Relaxed structures from a DFT study of atomic Ru adsorbed on Al-terminated RuAl(100) precovered with 14.0 O per nm²

They can include metastable forms and reference structures, such as a clean host or a free molecule. Learned potentials proposed many of the starting structures, and made any amorphous part.

A slab (Al48O15Ru37), relaxed in rev-vdW-DF2 with the first 48 atoms held:
100
Lattice="10.7907 0 0 -4.1503 9.9606 0 0 0 25" pbc="T T F"
Al 0 0 6
Al 4.15 0.83 6
Al 8.3 1.66 6
Al 1.66 2.49 6
Al 5.81 3.32 6
Al -0.83 4.15 6
Al 3.32 4.98 6
Al 7.471 5.81 6
Al 0.83 6.64 6
Al 4.98 7.471 6
Al -1.66 8.3 6
Al 2.49 9.131 6
Ru 2.075 0.415 7.496
Ru 6.225 1.245 7.496
Ru -0.415 2.075 7.496
Ru 3.735 2.905 7.496
Ru 7.886 3.735 7.496
Ru 1.245 4.565 7.496
Ru 5.395 5.395 7.496
Ru -1.245 6.225 7.496
Ru 2.905 7.056 7.496
Ru 7.055 7.886 7.496
Ru 0.415 8.716 7.496
Ru 4.565 9.546 7.496
Al 0 0 8.993
Al 4.15 0.83 8.993
Al 8.3 1.66 8.993
Al 1.66 2.49 8.993
Al 5.81 3.32 8.993
Al -0.83 4.15 8.993
Al 3.32 4.98 8.993
Al 7.471 5.81 8.993
Al 0.83 6.64 8.993
Al 4.98 7.471 8.993
Al -1.66 8.3 8.993
Al 2.49 9.131 8.993
Ru 2.075 0.415 10.489
Ru 6.225 1.245 10.489
Ru -0.415 2.075 10.489
Ru 3.735 2.905 10.489
Ru 7.886 3.735 10.489
Ru 1.245 4.565 10.489
Ru 5.395 5.395 10.489
Ru -1.245 6.225 10.489
Ru 2.905 7.056 10.489
Ru 7.055 7.886 10.489
Ru 0.415 8.716 10.489
Ru 4.565 9.546 10.489
Al 4.181 0.889 11.948
Al 1.622 2.509 11.913
Al 5.828 3.309 11.922
Al 3.337 5.008 11.927
Al 0.821 6.637 11.946
Al 2.496 9.051 11.9
Al -0.009 0.021 11.971
Al 8.359 1.666 11.98
Al -0.819 4.164 11.955
Al 7.414 5.841 12.013
Al 4.977 7.479 11.972
Al -1.718 8.313 11.962
Ru 2.173 0.478 13.336
Ru -1.281 6.278 13.346
Ru 0.413 8.758 13.331
Ru -0.363 2.096 13.426
Ru 1.259 4.578 13.39
Ru 2.857 6.979 13.439
Ru 6.327 1.052 13.457
Ru 3.62 3.02 13.486
Ru 7.938 3.738 13.505
Ru 5.387 5.428 13.549
Ru 6.968 8.044 13.535
Ru 4.493 9.484 13.46
Ru 5.754 3.204 14.63
Al 1.827 2.236 15.181
Al -0.577 3.871 15.247
Al 4.453 0.524 15.257
Al 7.773 5.775 15.259
Al 0.219 6.915 15.306
Al 2.651 8.908 15.278
Al -2.003 8.805 15.365
Al 5.223 7.162 15.486
O -1.671 6.926 15.601
O 2.041 7.21 15.603
O -0.11 8.706 15.568
Al 9.847 0.406 15.702
O 2.658 0.719 15.698
O 0.101 2.178 15.689
O 2.864 3.575 15.693
O 8.537 4.194 15.676
Al 2.558 5.361 15.654
O 4.426 8.775 15.698
O -3.77 9.057 15.727
O 0.632 5.157 15.818
O 6.024 0.303 16.262
Al 7.113 1.765 16.33
Al 5.408 4.773 16.543
O 6.52 6.172 16.485
O 4.04 5.868 16.556
O 8.686 1.267 16.712
O 6.009 3.126 16.784

A slab (Al48O15Ru37), relaxed in rev-vdW-DF2 with the first 48 atoms held:
100
Lattice="10.7907 0 0 -4.1503 9.9606 0 0 0 25" pbc="T T F"
Al 0 0 6
Al 4.15 0.83 6
Al 8.3 1.66 6
Al 1.66 2.49 6
Al 5.81 3.32 6
Al -0.83 4.15 6
Al 3.32 4.98 6
Al 7.471 5.81 6
Al 0.83 6.64 6
Al 4.98 7.471 6
Al -1.66 8.3 6
Al 2.49 9.131 6
Ru 2.075 0.415 7.496
Ru 6.225 1.245 7.496
Ru -0.415 2.075 7.496
Ru 3.735 2.905 7.496
Ru 7.886 3.735 7.496
Ru 1.245 4.565 7.496
Ru 5.395 5.395 7.496
Ru -1.245 6.225 7.496
Ru 2.905 7.056 7.496
Ru 7.055 7.886 7.496
Ru 0.415 8.716 7.496
Ru 4.565 9.546 7.496
Al 0 0 8.993
Al 4.15 0.83 8.993
Al 8.3 1.66 8.993
Al 1.66 2.49 8.993
Al 5.81 3.32 8.993
Al -0.83 4.15 8.993
Al 3.32 4.98 8.993
Al 7.471 5.81 8.993
Al 0.83 6.64 8.993
Al 4.98 7.471 8.993
Al -1.66 8.3 8.993
Al 2.49 9.131 8.993
Ru 2.075 0.415 10.489
Ru 6.225 1.245 10.489
Ru -0.415 2.075 10.489
Ru 3.735 2.905 10.489
Ru 7.886 3.735 10.489
Ru 1.245 4.565 10.489
Ru 5.395 5.395 10.489
Ru -1.245 6.225 10.489
Ru 2.905 7.056 10.489
Ru 7.055 7.886 10.489
Ru 0.415 8.716 10.489
Ru 4.565 9.546 10.489
Al 4.201 0.837 11.94
Al 1.712 2.492 11.918
Al 5.842 3.215 11.857
Al -0.86 4.145 11.931
Al 7.52 5.911 11.852
Al 0.701 6.598 11.93
Al 2.523 9.201 11.933
Al 3.31 5.012 12.004
Al 4.889 7.455 11.979
Al 6.624 9.95 12.048
Al 8.347 1.69 12.084
Al -1.678 8.263 12.058
Ru 2.155 0.45 13.343
Ru 3.825 2.943 13.342
Ru 6.256 1.27 13.444
Ru 1.191 4.48 13.418
Ru 5.685 5.18 13.422
Ru 2.586 7.122 13.428
Ru 0.478 8.767 13.405
Ru -0.258 2.164 13.459
Ru 7.776 3.984 13.519
Ru -1.337 6.118 13.459
Ru 4.537 9.423 13.541
Ru 6.848 7.796 13.555
Ru 4.559 6.766 14.815
Al 1.944 2.447 15.08
Al 4.323 0.94 15.274
O 8.637 5.16 15.307
Al 2.484 9.335 15.379
Al -0.375 7.535 15.546
Al -2.753 9.268 15.46
O 2.488 0.722 15.616
Al 9.741 1.165 15.58
O 3.803 2.694 15.588
Al -0.577 4.274 15.622
O 2.613 7.524 15.605
O 6.189 1.198 15.709
Al 7.52 6.548 15.69
O 0.581 9.12 15.702
Al 7.298 2.727 15.769
Al 4.814 4.152 15.773
Al 1.962 5.709 15.776
O 1.238 3.885 15.91
O 4.226 9.762 15.942
Al 5.554 8.534 16.145
O 3.668 5.389 16.197
O -1.998 7.832 16.239
O 9.082 2.698 16.285
O 0.258 6.057 16.287
O -4.125 9.904 16.441
O 6.299 3.868 16.585
O 6.135 6.99 16.739

A slab (Al48O15Ru37), relaxed in rev-vdW-DF2 with the first 48 atoms held:
100
Lattice="10.7907 0 0 -4.1503 9.9606 0 0 0 25" pbc="T T F"
Al 0 0 6
Al 4.15 0.83 6
Al 8.3 1.66 6
Al 1.66 2.49 6
Al 5.81 3.32 6
Al -0.83 4.15 6
Al 3.32 4.98 6
Al 7.471 5.81 6
Al 0.83 6.64 6
Al 4.98 7.471 6
Al -1.66 8.3 6
Al 2.49 9.131 6
Ru 2.075 0.415 7.496
Ru 6.225 1.245 7.496
Ru -0.415 2.075 7.496
Ru 3.735 2.905 7.496
Ru 7.886 3.735 7.496
Ru 1.245 4.565 7.496
Ru 5.395 5.395 7.496
Ru -1.245 6.225 7.496
Ru 2.905 7.056 7.496
Ru 7.055 7.886 7.496
Ru 0.415 8.716 7.496
Ru 4.565 9.546 7.496
Al 0 0 8.993
Al 4.15 0.83 8.993
Al 8.3 1.66 8.993
Al 1.66 2.49 8.993
Al 5.81 3.32 8.993
Al -0.83 4.15 8.993
Al 3.32 4.98 8.993
Al 7.471 5.81 8.993
Al 0.83 6.64 8.993
Al 4.98 7.471 8.993
Al -1.66 8.3 8.993
Al 2.49 9.131 8.993
Ru 2.075 0.415 10.489
Ru 6.225 1.245 10.489
Ru -0.415 2.075 10.489
Ru 3.735 2.905 10.489
Ru 7.886 3.735 10.489
Ru 1.245 4.565 10.489
Ru 5.395 5.395 10.489
Ru -1.245 6.225 10.489
Ru 2.905 7.056 10.489
Ru 7.055 7.886 10.489
Ru 0.415 8.716 10.489
Ru 4.565 9.546 10.489
Al 5.857 3.177 11.841
Al 7.486 5.873 11.835
Al 1.677 2.513 11.943
Al 3.35 5.003 11.927
Al 0.656 6.636 11.912
Al 2.525 9.188 11.919
Al 4.178 0.819 11.961
Al -0.822 4.15 11.976
Al 4.964 7.502 12.012
Al -1.67 8.344 12.043
Al 10.76 0.01 12.092
Al 8.368 1.706 12.067
Ru 3.812 2.967 13.316
Ru 2.123 0.518 13.405
Ru 6.263 1.233 13.42
Ru 1.307 4.635 13.408
Ru 5.632 5.072 13.399
Ru -1.43 6.204 13.438
Ru 2.591 7.053 13.386
Ru 0.494 8.729 13.415
Ru -0.298 2.209 13.519
Ru 7.824 3.912 13.473
Ru 7 7.802 13.616
Ru 4.498 9.529 13.551
Ru 4.625 6.834 14.585
Al 4.251 0.869 15.201
Al -0.483 4.483 15.304
O 8.587 5.099 15.294
Al 2.07 2.846 15.413
Al 2.449 9.258 15.425
O 3.995 2.669 15.479
Al -0.556 7.505 15.573
Al -2.734 9.422 15.627
O 2.42 0.94 15.661
O 6.054 1.112 15.696
Al 7.005 2.691 15.73
Al 6.959 5.802 15.721
Al 1.922 5.894 15.7
O 0.536 9.017 15.672
O 0.215 2.798 15.783
Al 4.421 4.384 15.752
O 2.746 7.478 15.81
O 4.205 9.731 15.81
Al 9.65 1.377 15.902
Al 5.583 8.591 15.998
O 0.214 5.987 16.247
O 6.14 4.205 16.324
O -2.049 7.986 16.318
O 2.708 4.475 16.417
O 10.743 0.016 16.502
O 8.471 2.43 16.587
O 5.878 6.958 16.589

A slab (Al48O15Ru37), relaxed in rev-vdW-DF2 with the first 48 atoms held:
100
Lattice="10.7907 0 0 -4.1503 9.9606 0 0 0 25" pbc="T T F"
Al 0 0 6
Al 4.15 0.83 6
Al 8.3 1.66 6
Al 1.66 2.49 6
Al 5.81 3.32 6
Al -0.83 4.15 6
Al 3.32 4.98 6
Al 7.471 5.81 6
Al 0.83 6.64 6
Al 4.98 7.471 6
Al -1.66 8.3 6
Al 2.49 9.131 6
Ru 2.075 0.415 7.496
Ru 6.225 1.245 7.496
Ru -0.415 2.075 7.496
Ru 3.735 2.905 7.496
Ru 7.886 3.735 7.496
Ru 1.245 4.565 7.496
Ru 5.395 5.395 7.496
Ru -1.245 6.225 7.496
Ru 2.905 7.056 7.496
Ru 7.055 7.886 7.496
Ru 0.415 8.716 7.496
Ru 4.565 9.546 7.496
Al 0 0 8.993
Al 4.15 0.83 8.993
Al 8.3 1.66 8.993
Al 1.66 2.49 8.993
Al 5.81 3.32 8.993
Al -0.83 4.15 8.993
Al 3.32 4.98 8.993
Al 7.471 5.81 8.993
Al 0.83 6.64 8.993
Al 4.98 7.471 8.993
Al -1.66 8.3 8.993
Al 2.49 9.131 8.993
Ru 2.075 0.415 10.489
Ru 6.225 1.245 10.489
Ru -0.415 2.075 10.489
Ru 3.735 2.905 10.489
Ru 7.886 3.735 10.489
Ru 1.245 4.565 10.489
Ru 5.395 5.395 10.489
Ru -1.245 6.225 10.489
Ru 2.905 7.056 10.489
Ru 7.055 7.886 10.489
Ru 0.415 8.716 10.489
Ru 4.565 9.546 10.489
Al 4.182 0.889 11.948
Al 1.622 2.506 11.91
Al 5.827 3.308 11.922
Al 3.34 5.009 11.925
Al 0.82 6.636 11.948
Al 2.497 9.051 11.9
Al -0.009 0.021 11.973
Al 8.358 1.665 11.98
Al -0.819 4.167 11.957
Al 7.415 5.841 12.012
Al 4.977 7.478 11.972
Al -1.718 8.313 11.963
Ru 2.175 0.478 13.337
Ru -1.282 6.281 13.348
Ru 0.414 8.759 13.332
Ru -0.364 2.1 13.425
Ru 1.268 4.57 13.387
Ru 2.854 6.98 13.44
Ru 6.329 1.049 13.458
Ru 3.615 3.022 13.487
Ru 7.934 3.739 13.504
Ru 5.39 5.426 13.549
Ru 6.965 8.044 13.536
Ru 4.493 9.482 13.461
Ru 5.75 3.198 14.629
Al 1.818 2.234 15.181
Al -0.58 3.877 15.247
Al 4.45 0.525 15.258
Al 7.766 5.776 15.256
Al 0.213 6.916 15.31
Al 2.648 8.908 15.277
Al -2.008 8.808 15.367
Al 5.215 7.158 15.482
O -1.679 6.928 15.599
O 2.037 7.212 15.603
O -0.115 8.707 15.571
Al 9.843 0.405 15.704
O 2.655 0.721 15.7
O 0.093 2.181 15.688
O 2.85 3.578 15.688
O 8.532 4.196 15.674
Al 2.547 5.365 15.663
O 4.423 8.773 15.698
O -3.772 9.062 15.728
O 0.624 5.162 15.832
O 6.021 0.302 16.263
Al 7.109 1.764 16.333
Al 5.404 4.772 16.54
O 6.513 6.173 16.485
O 4.033 5.865 16.561
O 8.681 1.265 16.715
O 6.003 3.125 16.785

A slab (Al48O15Ru36), relaxed in rev-vdW-DF2 with the first 48 atoms held:
99
Lattice="10.7907 0 0 -4.1503 9.9606 0 0 0 25" pbc="T T F"
Al 0 0 6
Al 4.15 0.83 6
Al 8.3 1.66 6
Al 1.66 2.49 6
Al 5.81 3.32 6
Al -0.83 4.15 6
Al 3.32 4.98 6
Al 7.471 5.81 6
Al 0.83 6.64 6
Al 4.98 7.471 6
Al -1.66 8.3 6
Al 2.49 9.131 6
Ru 2.075 0.415 7.496
Ru 6.225 1.245 7.496
Ru -0.415 2.075 7.496
Ru 3.735 2.905 7.496
Ru 7.886 3.735 7.496
Ru 1.245 4.565 7.496
Ru 5.395 5.395 7.496
Ru -1.245 6.225 7.496
Ru 2.905 7.056 7.496
Ru 7.055 7.886 7.496
Ru 0.415 8.716 7.496
Ru 4.565 9.546 7.496
Al 0 0 8.993
Al 4.15 0.83 8.993
Al 8.3 1.66 8.993
Al 1.66 2.49 8.993
Al 5.81 3.32 8.993
Al -0.83 4.15 8.993
Al 3.32 4.98 8.993
Al 7.471 5.81 8.993
Al 0.83 6.64 8.993
Al 4.98 7.471 8.993
Al -1.66 8.3 8.993
Al 2.49 9.131 8.993
Ru 2.075 0.415 10.489
Ru 6.225 1.245 10.489
Ru -0.415 2.075 10.489
Ru 3.735 2.905 10.489
Ru 7.886 3.735 10.489
Ru 1.245 4.565 10.489
Ru 5.395 5.395 10.489
Ru -1.245 6.225 10.489
Ru 2.905 7.056 10.489
Ru 7.055 7.886 10.489
Ru 0.415 8.716 10.489
Ru 4.565 9.546 10.489
Al 4.173 0.842 11.938
Al 1.698 2.474 11.944
Al -0.83 4.146 11.894
Al 3.29 4.94 11.949
Al 4.979 7.526 11.911
Al 10.756 0.037 12.012
Al 8.303 1.684 11.993
Al 5.852 3.385 12.027
Al 7.416 5.809 11.961
Al -1.638 8.256 11.966
Al 2.441 9.073 11.979
Al 0.848 6.615 12.057
Ru 2.107 0.417 13.367
Ru 6.232 1.22 13.389
Ru 3.792 2.912 13.38
Ru 7.952 3.806 13.44
Ru -1.292 6.1 13.412
Ru 7.057 7.896 13.386
Ru 0.355 8.761 13.422
Ru 4.458 9.537 13.399
Ru -0.362 2.151 13.455
Ru 1.168 4.411 13.457
Ru 5.27 5.612 13.516
Ru 3.036 6.906 13.515
Al 2.014 2.336 15.105
O 8.559 4.957 15.228
Al 4.27 0.839 15.319
Al 7.494 6.383 15.347
Al 2.302 9.065 15.278
Al 5.384 8.043 15.364
Al 9.532 0.792 15.519
O 2.386 7.241 15.458
Al -2.831 9.118 15.516
O 3.821 2.644 15.571
Al 7.154 2.581 15.642
Al -0.697 4.137 15.644
Al -0.462 7.344 15.581
O 2.398 0.614 15.718
O 6.132 0.982 15.658
O 0.441 8.959 15.732
O 4.071 9.334 15.656
O 1.032 3.624 15.815
O 5.714 6.299 15.837
Al 1.893 5.534 15.956
O 8.993 2.424 16.125
Al 4.691 4.325 16.075
O -2.136 7.606 16.239
O 0.125 5.825 16.331
O 6.407 9.473 16.287
O 6.218 3.682 16.559
O 3.289 5.007 16.793
